Relaxed structures from a DFT study of a Ga dangling bond (backed by three N) near the interface of SiO2 on GaN(1-100)

They can include metastable forms and reference structures, such as a clean host or a free molecule. Learned potentials proposed many of the starting structures, and made any amorphous part.

A periodic cell (Ga160H7N160O140Si70, charge -1), relaxed in HSE06:
537
Lattice="12.7344 10.3688 0 -12.7344 10.3688 0 -0.7418 0.9081 25.2844" pbc="T T T"
Ga 7.749 7.927 0.308
N -1.835 4.702 0.424
N -1.833 15.055 0.414
Ga -1.826 2.723 0.605
N 4.575 4.821 0.631
Ga 1.394 8.044 0.609
N -11.268 10.037 0.61
N 1.459 10.036 0.605
Ga -1.831 13.095 0.599
N 4.571 15.21 0.637
Ga 1.398 18.414 0.611
Ga 1.41 2.792 0.7
N -5.021 4.603 0.708
N 1.4 4.744 0.681
Ga -1.804 7.929 0.663
Ga -4.994 8.008 0.707
N -1.884 9.883 0.653
N 10.855 9.889 0.652
Ga 1.4 13.163 0.698
N -5.019 14.981 0.701
N 1.394 15.114 0.681
Ga -1.809 18.293 0.665
Ga 4.566 8.045 0.81
Ga -8.179 8.052 0.814
N -8.111 10.006 0.839
N 4.616 10.013 0.824
Ga -8.134 13.245 0.811
Ga 4.59 13.249 0.817
N -5.037 9.975 0.915
N 7.694 10.049 0.893
Ga 7.732 13.044 0.949
Ga -5.002 13.073 0.943
Ga -0.222 0.233 1.5
Ga -3.396 5.351 1.549
Ga -0.247 5.421 1.477
Ga -0.214 10.604 1.501
Ga -0.261 15.8 1.471
N -0.216 2.186 1.583
Ga 2.979 5.484 1.595
N -3.391 7.302 1.635
N -0.188 7.373 1.592
N -0.227 12.551 1.582
Ga -3.391 15.749 1.555
Ga 2.965 15.847 1.601
N -0.161 17.749 1.589
Ga -6.562 5.415 1.657
Ga 6.172 5.451 1.659
N -6.572 7.361 1.694
N 2.905 7.423 1.673
N 6.105 7.353 1.716
Ga -9.747 10.648 1.699
Ga -3.389 10.578 1.728
Ga 2.992 10.646 1.692
Ga 9.327 10.559 1.717
N -3.332 12.518 1.729
N 9.414 12.526 1.73
N -9.747 12.596 1.693
N 2.975 12.6 1.693
N -3.31 17.646 1.67
N 2.928 17.789 1.678
Ga -6.585 10.633 1.844
Ga 6.157 10.619 1.828
N -6.617 12.567 1.84
N 6.102 12.58 1.839
Ga -0.222 2.818 3.419
N -3.384 4.771 3.426
N -0.227 4.783 3.356
N 2.976 4.809 3.439
Ga -0.199 8.002 3.426
Ga 9.351 7.96 3.448
N -0.207 9.967 3.38
Ga -0.228 13.192 3.418
N -3.39 15.126 3.432
N -0.233 15.154 3.354
N 2.97 15.177 3.442
Ga -0.208 18.369 3.424
N -0.205 20.338 3.381
Ga -3.361 2.814 3.519
Ga 2.972 2.854 3.507
Ga -9.794 8.021 3.505
Ga -6.575 7.993 3.528
Ga -3.382 7.964 3.47
Ga 2.95 8.019 3.5
Ga 6.162 7.992 3.503
N -3.382 9.922 3.53
N 9.353 9.925 3.53
N -9.768 9.978 3.507
N 2.965 9.98 3.503
Ga -3.365 13.185 3.524
Ga 2.965 13.219 3.508
N -6.578 15.158 3.502
N 6.153 15.169 3.502
N -6.585 9.941 3.617
N 6.146 9.948 3.613
Ga -6.582 13.219 3.61
Ga 6.148 13.215 3.608
Ga -1.787 5.415 4.347
Ga 1.358 5.428 4.339
Ga -1.796 15.793 4.343
Ga 1.347 15.796 4.339
N -1.77 2.177 4.416
N 1.361 2.204 4.384
Ga -4.964 5.416 4.392
Ga 4.556 5.448 4.399
N -8.194 7.384 4.43
N -4.97 7.362 4.426
N -1.775 7.365 4.393
N 1.356 7.378 4.417
N 4.533 7.389 4.445
N 7.764 7.363 4.426
Ga -11.383 10.615 4.372
Ga -1.77 10.587 4.381
Ga 1.354 10.615 4.37
Ga 7.77 10.588 4.444
Ga 10.959 10.584 4.378
N -1.773 12.542 4.415
N 1.353 12.572 4.384
Ga -4.965 15.79 4.389
Ga 4.546 15.807 4.403
N -1.767 17.738 4.412
N 1.358 17.747 4.418
Ga -8.194 10.613 4.46
Ga -4.964 10.59 4.456
Ga 4.543 10.61 4.455
N -4.959 12.544 4.454
N -8.195 12.566 4.463
N 4.535 12.569 4.463
N 7.776 12.554 4.45
Ga -1.792 2.825 6.235
Ga 1.365 2.834 6.218
N -4.971 4.783 6.237
N -1.795 4.783 6.204
N 1.366 4.79 6.196
N 4.56 4.794 6.243
Ga -1.777 8.004 6.233
Ga 1.373 8.015 6.248
Ga 7.759 8.007 6.25
N -11.366 9.972 6.217
N -1.783 9.959 6.226
N 1.367 9.972 6.215
N 10.953 9.963 6.229
Ga -1.794 13.198 6.234
Ga 1.361 13.203 6.217
N -4.972 15.151 6.239
N -1.797 15.152 6.204
N 1.363 15.159 6.196
N 4.558 15.162 6.244
Ga -1.776 18.376 6.236
Ga 1.369 18.384 6.249
Ga -8.188 8.014 6.267
Ga -4.975 8.005 6.259
Ga 4.545 8.017 6.269
N -8.188 9.965 6.279
N -4.974 9.956 6.282
N 4.544 9.969 6.279
N 7.759 9.961 6.278
Ga -8.18 13.211 6.273
Ga -4.967 13.199 6.27
Ga 4.552 13.207 6.273
Ga 7.768 13.195 6.268
Ga -0.214 5.424 7.145
Ga 2.954 5.433 7.136
N -9.783 12.563 7.149
N 2.948 12.564 7.149
Ga -6.569 15.796 7.149
Ga -0.219 15.795 7.145
Ga 2.949 15.799 7.136
Ga 6.165 15.792 7.149
N -0.212 2.191 7.158
Ga -3.376 5.417 7.152
N -6.586 7.375 7.169
N -3.367 7.37 7.159
N -0.198 7.377 7.205
N 2.949 7.384 7.21
N 6.149 7.377 7.172
Ga -9.787 10.608 7.161
Ga -6.583 10.605 7.161
Ga -3.37 10.602 7.156
Ga -0.206 10.603 7.155
Ga 2.948 10.608 7.16
Ga 6.152 10.604 7.157
Ga 9.363 10.601 7.153
N -6.571 12.562 7.167
N -3.377 12.558 7.185
N -0.216 12.558 7.158
N 6.163 12.564 7.166
N 9.358 12.56 7.184
Ga -3.377 15.789 7.151
N -3.369 17.741 7.162
N -0.195 17.746 7.213
N 2.953 17.752 7.204
Ga -0.206 20.972 7.156
Ga -0.222 2.835 8.979
N -3.38 4.783 8.998
N -0.219 4.792 8.992
N 2.955 4.794 8.973
Ga -6.591 8.014 9.003
Ga -3.363 8.014 8.985
Ga 6.145 8.015 9.002
N -9.778 9.969 8.992
N -6.589 9.964 8.985
N -3.38 9.97 8.991
N -0.205 9.963 8.991
N 2.955 9.97 8.992
N 6.146 9.966 8.985
N 9.354 9.971 8.991
Ga -9.773 13.205 8.966
Ga -6.568 13.209 8.99
Ga -3.391 13.202 9.018
Ga -0.224 13.204 8.978
Ga 2.959 13.204 8.966
Ga 6.166 13.207 8.989
Ga 9.345 13.201 9.017
N -6.564 15.161 8.995
N -3.38 15.152 8.999
N -0.22 15.16 8.992
N 2.954 15.163 8.972
N 6.171 15.161 8.993
Ga -3.364 18.383 8.984
N -0.204 20.333 8.993
Ga -0.18 8.015 9.053
Ga 2.955 8.024 9.057
Ga -0.179 18.384 9.056
Ga 2.956 18.392 9.055
N -1.799 2.2 9.94
N 1.37 2.178 9.862
Ga -4.965 5.405 9.931
Ga -1.804 5.412 9.948
Ga 4.558 5.44 9.872
Ga 1.371 5.454 9.906
N -4.969 7.358 9.859
N 7.766 7.358 9.862
Ga -11.355 10.581 9.934
Ga -8.184 10.593 9.904
Ga -4.996 10.623 9.87
Ga -1.788 10.608 9.905
Ga 1.378 10.581 9.933
Ga 4.551 10.592 9.902
Ga 7.739 10.622 9.869
Ga 10.947 10.608 9.905
N 1.368 12.546 9.861
N -8.168 12.554 9.867
N -1.8 12.568 9.94
N 4.566 12.554 9.864
N 7.742 12.58 9.95
Ga -4.965 15.774 9.933
Ga -1.805 15.781 9.948
Ga 1.37 15.822 9.905
Ga 4.557 15.808 9.87
N -8.184 7.389 9.979
N -1.781 7.366 9.951
N 4.55 7.39 9.98
N -4.993 12.579 9.951
N -1.781 17.735 9.952
N 1.399 7.399 10.082
N 1.402 17.767 10.082
Ga 1.377 2.872 11.635
Ga -4.961 8.035 11.64
Ga 7.774 8.035 11.642
Ga 1.376 13.239 11.635
N 1.361 4.834 11.717
N 4.562 4.803 11.678
N -8.202 9.958 11.726
N -5.013 9.979 11.67
N -1.786 9.954 11.722
N 4.533 9.959 11.724
N 7.723 9.979 11.67
N 10.949 9.954 11.723
Ga -8.181 13.215 11.663
Ga 4.554 13.214 11.66
N 1.362 15.201 11.716
N 4.562 15.171 11.674
Ga -1.792 2.848 11.774
N -4.946 4.776 11.794
N -1.828 4.797 11.803
Ga -8.159 8.023 11.841
Ga -1.776 8.005 11.77
Ga 4.577 8.024 11.84
N -11.348 9.932 11.758
N 1.385 9.932 11.758
Ga -5.02 13.202 11.81
Ga -1.793 13.217 11.774
Ga 7.715 13.202 11.807
N -4.946 15.145 11.797
N -1.828 15.165 11.803
Ga -1.777 18.374 11.769
Ga 1.41 8.013 12.01
Ga 1.411 18.38 12.01
N -9.785 12.597 12.516
N 2.951 12.595 12.515
N -0.162 2.147 12.611
N -6.483 7.333 12.605
N 6.252 7.333 12.607
N -3.414 7.423 12.644
Ga -3.409 10.581 12.586
Ga 9.326 10.582 12.586
N -3.396 12.514 12.637
N -0.164 12.516 12.612
N 9.339 12.516 12.636
Ga -6.587 15.745 12.648
Ga 6.147 15.745 12.644
Ga 2.985 15.777 12.649
N -3.413 17.791 12.647
Ga -0.214 5.369 12.747
Ga 2.985 5.412 12.652
Ga -6.6 10.545 12.66
Ga -0.203 10.547 12.688
Ga 6.135 10.545 12.658
Ga -9.773 10.615 12.713
Ga 2.962 10.614 12.711
N -6.642 12.508 12.722
N 6.093 12.509 12.718
Ga -0.213 15.737 12.745
Ga -0.202 20.914 12.688
Ga -3.393 5.442 12.806
Ga -3.391 15.81 12.81
N -0.242 7.324 12.907
N -0.242 17.692 12.902
N 3.104 7.371 13.1
N 3.103 17.734 13.101
H -3.367 12.785 13.62
H 9.366 12.786 13.619
O 2.888 14.811 14.149
Si 0.039 2.761 14.24
O -0.189 4.339 14.248
O 2.882 4.446 14.151
Si -6.361 7.965 14.248
Si 6.375 7.967 14.249
Si -3.517 8.181 14.248
O -6.638 9.534 14.181
O 6.099 9.536 14.18
O -3.572 9.774 14.182
O 9.162 9.775 14.182
H -9.848 10.284 14.196
H 2.885 10.282 14.194
Si 0.042 13.132 14.24
Si -9.841 13.231 14.156
Si 2.897 13.227 14.155
O -0.179 14.711 14.246
O -6.747 14.774 14.176
O 5.984 14.775 14.172
Si -3.517 18.552 14.249
O -0.232 9.617 14.262
Si -6.981 13.206 14.326
Si 5.757 13.206 14.32
O -0.225 19.981 14.262
Si -0.587 8.08 14.509
Si -0.585 18.444 14.505
O -3.287 5.054 14.588
O -3.269 15.414 14.591
O 1.508 2.302 14.779
O -8.465 12.723 14.813
O 1.511 12.669 14.776
O 4.275 12.718 14.811
O -7.521 7.077 14.939
O 5.213 7.08 14.939
Si 3.638 7.488 14.877
O -4.905 7.605 14.884
O 7.831 7.605 14.885
O -2.13 7.757 14.932
Si 3.636 17.845 14.878
O -2.129 18.129 14.932
O -1.078 1.926 15.05
O -1.08 12.309 15.057
O -6.078 12.525 15.443
O 6.674 12.535 15.433
O -9.046 8.909 15.676
O 3.697 8.919 15.678
O 0.16 17.749 15.748
O 2.849 6.457 15.831
O 0.159 7.398 15.759
O 2.855 16.812 15.837
Si -3.389 4.724 16.156
Si -3.376 15.092 16.161
O -4.852 4.163 16.512
O -4.832 14.506 16.5
Si -1.384 2.3 16.586
O -2.379 3.535 16.568
Si -1.363 12.682 16.598
O -2.341 13.933 16.601
Si -5.469 13.081 16.826
Si 7.251 13.099 16.826
O -4.488 11.861 17.141
O 8.222 11.883 17.175
O 0 2.74 17.273
O -3.115 5.873 17.255
Si -8.84 9.157 17.281
Si 3.902 9.164 17.285
O 0.039 13.091 17.271
O -3.143 16.256 17.255
Si 0.099 7.593 17.378
O -1.96 11.419 17.401
O 10.753 11.405 17.385
Si 0.094 17.949 17.366
Si 2.789 6.419 17.461
Si 2.783 16.779 17.467
O 0.403 9.165 17.594
O -9.942 10.288 17.64
O 2.796 10.291 17.645
O 0.401 19.522 17.57
O 1.249 6.59 17.922
O 1.242 16.95 17.919
O -9.109 7.703 17.956
O 3.636 7.707 17.953
O -7.453 9.623 17.997
O 5.285 9.633 18.007
O 3.421 5.098 18.131
O -6.43 13.341 18.078
O 6.26 13.361 18.055
O -1.249 7.29 18.189
Si -3.372 11.459 18.191
Si 9.357 11.472 18.202
O 3.41 15.461 18.151
O -1.255 17.652 18.176
Si -11.297 9.982 18.472
Si 1.451 9.986 18.492
Si -2.613 6.548 18.628
Si -2.625 16.923 18.625
Si 0.434 2.504 18.808
O -3.699 10.035 18.792
O 9.025 10.056 18.816
Si 0.436 12.873 18.819
O -11.935 11.328 19.041
O 1.674 3.436 19.08
O -3.791 7.528 19.13
O 0.828 11.337 19.071
O 1.639 13.842 19.136
O -3.791 17.913 19.132
Si 3.106 4.05 19.335
O -3.32 12.613 19.323
O 9.45 12.636 19.32
Si 3.098 14.405 19.35
O -8.554 13.232 19.429
O 4.142 13.188 19.398
Si -6.977 12.947 19.537
Si 5.729 12.955 19.515
Si -7.107 9.855 19.592
Si 5.633 9.875 19.601
O 1.862 9.003 19.678
O 1.841 19.378 19.669
O -0.751 2.941 19.791
Si -4.176 8.916 19.834
Si 8.555 8.926 19.848
O -6.699 11.395 19.825
O 6.055 11.415 19.817
O -0.786 13.302 19.759
O -2.297 5.621 19.94
O -2.309 15.991 19.932
O -5.791 8.997 20.033
O 6.94 9.008 20.048
Si -2.119 2.407 20.439
Si -2.144 12.771 20.428
O -8.422 9.571 20.512
O 4.313 9.615 20.522
O 6.387 13.82 20.72
O 3.064 4.744 20.78
Si -9.82 8.792 20.835
O -6.295 13.77 20.756
O 3.13 15.071 20.808
Si 2.934 8.806 20.852
O 3.308 17.621 20.921
O 3.378 7.281 20.952
O -1.852 11.291 20.965
O 10.888 11.292 20.971
O -4.565 5.342 21.152
O 5.463 5.767 21.227
O -3.31 9.11 21.203
O 9.428 9.111 21.213
O -4.57 15.712 21.159
O 5.479 16.217 21.207
Si -2.966 5.095 21.33
Si -2.97 15.466 21.327
O -2.633 3.516 21.485
Si 3.872 5.894 21.54
O -2.647 13.881 21.474
Si 6.69 15.182 21.532
Si 3.885 16.276 21.531
Si -6.03 15.146 21.562
O -0.676 9.005 21.774
Si -2.024 9.92 21.796
O -0.673 19.374 21.781
Si -2.023 20.29 21.807
O -10.675 9.184 22.133
O 2.057 9.18 22.142
O -2.386 5.774 22.713
O -2.37 16.136 22.704
Si 0.579 9.309 22.794
Si 0.585 19.679 22.795
O 3.457 5.779 23.108
O -12.42 10.893 23.125
O 0.308 10.891 23.123
O 6.687 15.072 23.148
O 3.497 16.175 23.107
O -6.008 15.041 23.179
O -2.217 10.421 23.31
O 10.52 10.421 23.319
O -4.526 11.034 23.84
O 8.213 11.096 23.817
O 2.624 11.274 23.85
O -7.308 11.062 23.903
O 5.426 11.125 23.878
O -10.104 11.257 23.861
O -4.446 16.954 23.927
O -4.461 6.589 23.959
Si -2.857 6.461 24.116
O 5.613 6.785 24.088
Si -2.845 16.824 24.109
O -7.1 6.819 24.151
O 0.543 8.445 24.151
O 0.573 18.816 24.152
Si -5.836 5.845 24.264
Si -2.994 11.396 24.298
Si 9.745 11.409 24.299
Si -11.635 11.663 24.277
Si 1.094 11.666 24.271
Si -5.826 16.233 24.26
O -2.613 2.598 24.375
O 0.801 2.856 24.379
Si 4.03 6.603 24.37
O -2.303 7.922 24.379
O -2.647 12.956 24.375
O 0.778 13.226 24.378
Si 4.044 16.993 24.379
O -2.266 18.273 24.385
O -9.248 8.103 24.526
O 3.462 8.075 24.532
H -5.685 8.724 24.477
Si -8.703 11.663 24.517
Si 4.027 11.685 24.508
Si -5.876 11.528 24.56
Si 6.861 11.581 24.552
O 6.954 13.162 24.634
O -8.656 13.254 24.557
O 4.049 13.28 24.553
O -5.788 13.098 24.675
H 0.691 5.984 24.999
H 0.684 16.354 24.999
